Relaxed crystal structures

SrAlSi (P63/mmc), relaxed in r2SCAN:
{"group": "P6_3/mmc", "cell": {"a": 4.245, "c": 9.595}, "sites": [["Sr", "2a", 0, 0, 0], ["Al", "2c", "1/3", "2/3", 0.25], ["Si", "2d", "1/3", "2/3", 0.75]]}

SrGaAl (P63/mmc), relaxed in r2SCAN:
{"group": "P6_3/mmc", "cell": {"a": 4.386, "c": 9.628}, "sites": [["Sr", "2a", 0, 0, 0], ["Al", "2c", "1/3", "2/3", 0.25], ["Ga", "2d", "1/3", "2/3", 0.75]]}

Sr2Pb (P63/mmc), relaxed in r2SCAN:
{"group": "P6_3/mmc", "cell": {"a": 5.743, "c": 7.81}, "sites": [["Sr", "2a", 0, 0, 0], ["Sr", "2c", "1/3", "2/3", 0.25], ["Pb", "2d", "1/3", "2/3", 0.75]]}

Sr2In (P63/mmc), relaxed in r2SCAN:
{"group": "P6_3/mmc", "cell": {"a": 5.883, "c": 7.656}, "sites": [["Sr", "2a", 0, 0, 0], ["Sr", "2c", "1/3", "2/3", 0.25], ["In", "2d", "1/3", "2/3", 0.75]]}

SrCaPb (P63/mmc), relaxed in r2SCAN:
{"group": "P6_3/mmc", "cell": {"a": 5.503, "c": 7.841}, "sites": [["Sr", "2a", 0, 0, 0], ["Ca", "2c", "1/3", "2/3", 0.25], ["Pb", "2d", "1/3", "2/3", 0.75]]}

SrTlPb (P63/mmc), relaxed in r2SCAN:
{"group": "P6_3/mmc", "cell": {"a": 5.433, "c": 7.705}, "sites": [["Sr", "2a", 0, 0, 0], ["Tl", "2c", "1/3", "2/3", 0.25], ["Pb", "2d", "1/3", "2/3", 0.75]]}

SrHgPb (P63/mmc), relaxed in r2SCAN:
{"group": "P6_3/mmc", "cell": {"a": 4.981, "c": 8.963}, "sites": [["Sr", "2a", 0, 0, 0], ["Hg", "2c", "1/3", "2/3", 0.25], ["Pb", "2d", "1/3", "2/3", 0.75]]}

LiSrTl (P63/mmc), relaxed in PBEsol:
{"group": "P6_3/mmc", "cell": {"a": 5.139, "c": 7.463}, "sites": [["Sr", "2a", 0, 0, 0], ["Tl", "2c", "1/3", "2/3", 0.25], ["Li", "2d", "1/3", "2/3", 0.75]]}

SrPbBi (P63/mmc), relaxed in r2SCAN:
{"group": "P6_3/mmc", "cell": {"a": 5.519, "c": 7.927}, "sites": [["Sr", "2a", 0, 0, 0], ["Bi", "2c", "1/3", "2/3", 0.25], ["Pb", "2d", "1/3", "2/3", 0.75]]}
